Relaxed structures from a DFT study of AlBr2I adsorbed on Al-terminated γ-TiAl(110)

They can include metastable forms and reference structures, such as a clean host or a free molecule. Learned potentials proposed many of the starting structures, and made any amorphous part.

A slab (Al49Br2ITi36), relaxed in rev-vdW-DF2 with the first 48 atoms held:
88
Lattice="12.1905 0 0 -4.0635 11.2331 0 0 0 25" pbc="T T F"
Al 0 1.404 6
Al 4.064 1.404 6
Al 8.127 1.404 6
Al 0 4.212 6
Al 4.064 4.212 6
Al 8.127 4.212 6
Al 0 7.021 6
Al 4.064 7.021 6
Al 8.127 7.021 6
Al 0 9.829 6
Al 4.064 9.829 6
Al 8.127 9.829 6
Ti 2.032 0 7.404
Ti 6.095 0 7.404
Ti 10.159 0 7.404
Ti 2.032 2.808 7.404
Ti 6.095 2.808 7.404
Ti 10.159 2.808 7.404
Ti -2.032 5.617 7.404
Ti 2.032 5.617 7.404
Ti 6.095 5.617 7.404
Ti -2.032 8.425 7.404
Ti 2.032 8.425 7.404
Ti 6.095 8.425 7.404
Al 0 1.404 8.808
Al 4.064 1.404 8.808
Al 8.127 1.404 8.808
Al 0 4.212 8.808
Al 4.064 4.212 8.808
Al 8.127 4.212 8.808
Al 0 7.021 8.808
Al 4.064 7.021 8.808
Al 8.127 7.021 8.808
Al 0 9.829 8.808
Al 4.064 9.829 8.808
Al 8.127 9.829 8.808
Ti 2.032 0 10.212
Ti 6.095 0 10.212
Ti 10.159 0 10.212
Ti 2.032 2.808 10.212
Ti 6.095 2.808 10.212
Ti 10.159 2.808 10.212
Ti -2.032 5.617 10.212
Ti 2.032 5.617 10.212
Ti 6.095 5.617 10.212
Ti -2.032 8.425 10.212
Ti 2.032 8.425 10.212
Ti 6.095 8.425 10.212
Al 0 1.414 11.638
Al 4.061 1.4 11.63
Al 8.129 1.401 11.626
Al -0.006 4.218 11.649
Al 4.067 4.209 11.628
Al 8.133 4.218 11.646
Al -0.01 7.013 11.637
Al 4.071 7.03 11.632
Al 8.132 7.01 11.646
Al -0.003 9.821 11.633
Al 4.068 9.83 11.637
Al 8.127 9.833 11.626
Ti 10.163 0.018 13.042
Ti 2.038 2.815 13.049
Ti 6.091 2.801 13.04
Ti 2.073 5.618 13.038
Ti 6.076 5.622 13.043
Ti -2.036 8.411 13.039
Ti -2.027 11.225 13.035
Ti 2.021 11.224 13.038
Ti 10.173 2.827 13.074
Ti 2.031 8.417 13.051
Ti 6.118 8.43 13.06
Ti 10.129 5.602 13.155
Al 8.112 1.379 14.333
Al 8.126 9.853 14.341
Al 0.014 1.41 14.368
Al 4.062 1.4 14.362
Al 4.074 4.208 14.381
Al 0.029 7.018 14.351
Al 4.077 7.029 14.377
Al -0.006 9.817 14.368
Al 4.069 9.829 14.356
Al 0.089 4.213 14.475
Al 8 4.176 14.477
Al 8.066 7.053 14.481
Al 10.058 5.494 15.822
Br 8.457 3.823 16.956
Br 8.898 7.339 17.011
I -0.001 4.881 17.336

A slab (Al49Br2ITi36), relaxed in rev-vdW-DF2 with the first 48 atoms held:
88
Lattice="12.1905 0 0 -4.0635 11.2331 0 0 0 25" pbc="T T F"
Al 0 1.404 6
Al 4.064 1.404 6
Al 8.127 1.404 6
Al 0 4.212 6
Al 4.064 4.212 6
Al 8.127 4.212 6
Al 0 7.021 6
Al 4.064 7.021 6
Al 8.127 7.021 6
Al 0 9.829 6
Al 4.064 9.829 6
Al 8.127 9.829 6
Ti 2.032 0 7.404
Ti 6.095 0 7.404
Ti 10.159 0 7.404
Ti 2.032 2.808 7.404
Ti 6.095 2.808 7.404
Ti 10.159 2.808 7.404
Ti -2.032 5.617 7.404
Ti 2.032 5.617 7.404
Ti 6.095 5.617 7.404
Ti -2.032 8.425 7.404
Ti 2.032 8.425 7.404
Ti 6.095 8.425 7.404
Al 0 1.404 8.808
Al 4.064 1.404 8.808
Al 8.127 1.404 8.808
Al 0 4.212 8.808
Al 4.064 4.212 8.808
Al 8.127 4.212 8.808
Al 0 7.021 8.808
Al 4.064 7.021 8.808
Al 8.127 7.021 8.808
Al 0 9.829 8.808
Al 4.064 9.829 8.808
Al 8.127 9.829 8.808
Ti 2.032 0 10.212
Ti 6.095 0 10.212
Ti 10.159 0 10.212
Ti 2.032 2.808 10.212
Ti 6.095 2.808 10.212
Ti 10.159 2.808 10.212
Ti -2.032 5.617 10.212
Ti 2.032 5.617 10.212
Ti 6.095 5.617 10.212
Ti -2.032 8.425 10.212
Ti 2.032 8.425 10.212
Ti 6.095 8.425 10.212
Al 0.004 1.404 11.625
Al 4.061 1.398 11.639
Al 8.126 1.407 11.632
Al 0.003 4.216 11.632
Al 4.064 4.21 11.637
Al 8.126 4.212 11.624
Al -0.007 7.029 11.634
Al 4.067 7.013 11.632
Al 8.132 7.034 11.646
Al 4.065 9.834 11.63
Al 8.133 9.822 11.648
Al -0.006 9.824 11.65
Ti 10.159 0.003 13.04
Ti 2.029 2.797 13.044
Ti 6.098 2.811 13.042
Ti 10.158 2.821 13.03
Ti -2.028 5.629 13.028
Ti 2.029 5.618 13.048
Ti 2.068 8.426 13.038
Ti 6.07 8.421 13.046
Ti 6.112 5.615 13.06
Ti -2.022 11.215 13.076
Ti 2.032 11.231 13.057
Ti -2.051 8.44 13.155
Al -0.014 1.428 14.337
Al 8.128 4.2 14.345
Al 0.03 7.015 14.342
Al 4.069 1.409 14.367
Al 8.136 1.406 14.36
Al -0.004 4.222 14.363
Al 4.065 4.211 14.359
Al 4.068 7.014 14.375
Al 4.07 9.836 14.384
Al 8.076 6.996 14.456
Al 0.093 9.832 14.492
Al 8.002 9.862 14.485
Al -2.11 8.561 15.825
Br 8.413 10.166 16.968
Br -0.156 9.389 17.096
I 9.072 6.506 17.247

A slab (Al49Br2ITi36), relaxed in rev-vdW-DF2 with the first 48 atoms held:
88
Lattice="12.1905 0 0 -4.0635 11.2331 0 0 0 25" pbc="T T F"
Al 0 1.404 6
Al 4.064 1.404 6
Al 8.127 1.404 6
Al 0 4.212 6
Al 4.064 4.212 6
Al 8.127 4.212 6
Al 0 7.021 6
Al 4.064 7.021 6
Al 8.127 7.021 6
Al 0 9.829 6
Al 4.064 9.829 6
Al 8.127 9.829 6
Ti 2.032 0 7.404
Ti 6.095 0 7.404
Ti 10.159 0 7.404
Ti 2.032 2.808 7.404
Ti 6.095 2.808 7.404
Ti 10.159 2.808 7.404
Ti -2.032 5.617 7.404
Ti 2.032 5.617 7.404
Ti 6.095 5.617 7.404
Ti -2.032 8.425 7.404
Ti 2.032 8.425 7.404
Ti 6.095 8.425 7.404
Al 0 1.404 8.808
Al 4.064 1.404 8.808
Al 8.127 1.404 8.808
Al 0 4.212 8.808
Al 4.064 4.212 8.808
Al 8.127 4.212 8.808
Al 0 7.021 8.808
Al 4.064 7.021 8.808
Al 8.127 7.021 8.808
Al 0 9.829 8.808
Al 4.064 9.829 8.808
Al 8.127 9.829 8.808
Ti 2.032 0 10.212
Ti 6.095 0 10.212
Ti 10.159 0 10.212
Ti 2.032 2.808 10.212
Ti 6.095 2.808 10.212
Ti 10.159 2.808 10.212
Ti -2.032 5.617 10.212
Ti 2.032 5.617 10.212
Ti 6.095 5.617 10.212
Ti -2.032 8.425 10.212
Ti 2.032 8.425 10.212
Ti 6.095 8.425 10.212
Al 0.006 1.398 11.646
Al 4.057 1.398 11.649
Al 8.131 1.407 11.628
Al 0.004 4.214 11.624
Al 4.06 4.204 11.638
Al 8.127 4.215 11.631
Al 0.002 7.025 11.634
Al 4.063 7.019 11.636
Al 8.127 7.02 11.625
Al -0.009 9.835 11.636
Al 4.068 9.82 11.632
Al 8.133 9.84 11.646
Ti 10.158 2.812 13.038
Ti -2.03 5.628 13.033
Ti 2.032 5.604 13.044
Ti 6.092 5.615 13.038
Ti -2.03 8.438 13.038
Ti 2.071 11.232 13.036
Ti 6.075 11.227 13.044
Ti 2.044 2.789 13.075
Ti 6.1 2.803 13.05
Ti 2.029 8.428 13.051
Ti 6.113 8.421 13.061
Ti 2.006 0.014 13.154
Al -0.013 4.234 14.335
Al 8.122 6.998 14.339
Al 8.137 1.408 14.38
Al 4.071 4.211 14.37
Al 8.133 4.211 14.357
Al -0.001 7.03 14.367
Al 4.065 7.018 14.36
Al 0.032 9.829 14.354
Al 4.071 9.821 14.376
Al -0.123 1.439 14.476
Al 4.152 1.402 14.474
Al 8.065 9.797 14.478
Al 1.934 0.116 15.82
Br 0.329 1.784 16.957
Br -3.288 9.504 17.006
I 4.065 0.737 17.336

A slab (Al49Br2ITi36), relaxed in rev-vdW-DF2 with the first 48 atoms held:
88
Lattice="12.1905 0 0 -4.0635 11.2331 0 0 0 25" pbc="T T F"
Al 0 1.404 6
Al 4.064 1.404 6
Al 8.127 1.404 6
Al 0 4.212 6
Al 4.064 4.212 6
Al 8.127 4.212 6
Al 0 7.021 6
Al 4.064 7.021 6
Al 8.127 7.021 6
Al 0 9.829 6
Al 4.064 9.829 6
Al 8.127 9.829 6
Ti 2.032 0 7.404
Ti 6.095 0 7.404
Ti 10.159 0 7.404
Ti 2.032 2.808 7.404
Ti 6.095 2.808 7.404
Ti 10.159 2.808 7.404
Ti -2.032 5.617 7.404
Ti 2.032 5.617 7.404
Ti 6.095 5.617 7.404
Ti -2.032 8.425 7.404
Ti 2.032 8.425 7.404
Ti 6.095 8.425 7.404
Al 0 1.404 8.808
Al 4.064 1.404 8.808
Al 8.127 1.404 8.808
Al 0 4.212 8.808
Al 4.064 4.212 8.808
Al 8.127 4.212 8.808
Al 0 7.021 8.808
Al 4.064 7.021 8.808
Al 8.127 7.021 8.808
Al 0 9.829 8.808
Al 4.064 9.829 8.808
Al 8.127 9.829 8.808
Ti 2.032 0 10.212
Ti 6.095 0 10.212
Ti 10.159 0 10.212
Ti 2.032 2.808 10.212
Ti 6.095 2.808 10.212
Ti 10.159 2.808 10.212
Ti -2.032 5.617 10.212
Ti 2.032 5.617 10.212
Ti 6.095 5.617 10.212
Ti -2.032 8.425 10.212
Ti 2.032 8.425 10.212
Ti 6.095 8.425 10.212
Al 0.002 1.409 11.631
Al 4.064 1.4 11.625
Al 8.123 1.402 11.638
Al 0.009 4.221 11.635
Al 4.06 4.223 11.645
Al 8.121 4.203 11.631
Al 4.057 7.014 11.647
Al 8.125 7.024 11.63
Al 0.001 9.82 11.637
Al 4.061 9.831 11.628
Al 8.13 9.831 11.631
Al 0.006 7.013 11.651
Ti 2.028 0.007 13.032
Ti 10.171 0.008 13.039
Ti 2.034 2.818 13.029
Ti 10.16 2.813 13.049
Ti 6.118 5.611 13.043
Ti 10.118 5.615 13.041
Ti 6.097 8.431 13.042
Ti 2.023 11.218 13.045
Ti 6.075 2.803 13.059
Ti -2.033 8.416 13.055
Ti 2.02 8.405 13.075
Ti 2.057 5.63 13.153
Al 4.059 1.387 14.346
Al -0.026 4.208 14.341
Al 4.077 9.852 14.337
Al 0.009 1.413 14.365
Al 8.122 1.403 14.356
Al 8.115 4.202 14.376
Al 8.118 7.025 14.384
Al -0.015 9.826 14.367
Al 8.13 9.832 14.362
Al 4.116 4.183 14.457
Al -0.093 7.02 14.492
Al 4.188 7.054 14.485
Al 2.113 5.753 15.824
Br 3.779 7.368 16.964
Br 0.157 6.574 17.095
I 3.126 3.705 17.252

A slab (Al49Br2ITi36), relaxed in rev-vdW-DF2 with the first 48 atoms held:
88
Lattice="12.1905 0 0 -4.0635 11.2331 0 0 0 25" pbc="T T F"
Al 0 1.404 6
Al 4.064 1.404 6
Al 8.127 1.404 6
Al 0 4.212 6
Al 4.064 4.212 6
Al 8.127 4.212 6
Al 0 7.021 6
Al 4.064 7.021 6
Al 8.127 7.021 6
Al 0 9.829 6
Al 4.064 9.829 6
Al 8.127 9.829 6
Ti 2.032 0 7.404
Ti 6.095 0 7.404
Ti 10.159 0 7.404
Ti 2.032 2.808 7.404
Ti 6.095 2.808 7.404
Ti 10.159 2.808 7.404
Ti -2.032 5.617 7.404
Ti 2.032 5.617 7.404
Ti 6.095 5.617 7.404
Ti -2.032 8.425 7.404
Ti 2.032 8.425 7.404
Ti 6.095 8.425 7.404
Al 0 1.404 8.808
Al 4.064 1.404 8.808
Al 8.127 1.404 8.808
Al 0 4.212 8.808
Al 4.064 4.212 8.808
Al 8.127 4.212 8.808
Al 0 7.021 8.808
Al 4.064 7.021 8.808
Al 8.127 7.021 8.808
Al 0 9.829 8.808
Al 4.064 9.829 8.808
Al 8.127 9.829 8.808
Ti 2.032 0 10.212
Ti 6.095 0 10.212
Ti 10.159 0 10.212
Ti 2.032 2.808 10.212
Ti 6.095 2.808 10.212
Ti 10.159 2.808 10.212
Ti -2.032 5.617 10.212
Ti 2.032 5.617 10.212
Ti 6.095 5.617 10.212
Ti -2.032 8.425 10.212
Ti 2.032 8.425 10.212
Ti 6.095 8.425 10.212
Al 0.006 1.397 11.648
Al 8.129 1.407 11.629
Al 0.004 4.212 11.625
Al 4.062 4.206 11.639
Al 8.126 4.214 11.631
Al 0.002 7.024 11.632
Al 4.064 7.019 11.638
Al 8.126 7.02 11.623
Al -0.007 9.837 11.634
Al 4.067 9.819 11.632
Al 8.133 9.842 11.645
Al 4.058 1.399 11.651
Ti 6.131 -0.001 13.038
Ti 10.156 2.809 13.04
Ti -2.033 5.627 13.029
Ti 2.029 5.604 13.045
Ti 6.099 5.618 13.041
Ti -2.029 8.437 13.028
Ti 2.026 8.426 13.05
Ti 6.071 11.227 13.047
Ti 2.043 2.791 13.077
Ti 6.097 2.805 13.056
Ti 6.115 8.423 13.061
Ti 2.013 0.017 13.154
Al -0.015 4.233 14.337
Al 8.129 7.005 14.345
Al 0.026 9.823 14.342
Al 8.134 1.409 14.384
Al 4.071 4.216 14.366
Al 8.136 4.213 14.36
Al -0.006 7.028 14.364
Al 4.065 7.019 14.359
Al 4.069 9.819 14.375
Al -0.124 1.437 14.483
Al 4.158 1.405 14.491
Al 8.076 9.803 14.461
Al 1.954 0.142 15.826
Br 0.291 1.746 16.967
Br 3.906 0.958 17.102
I -3.138 9.323 17.242
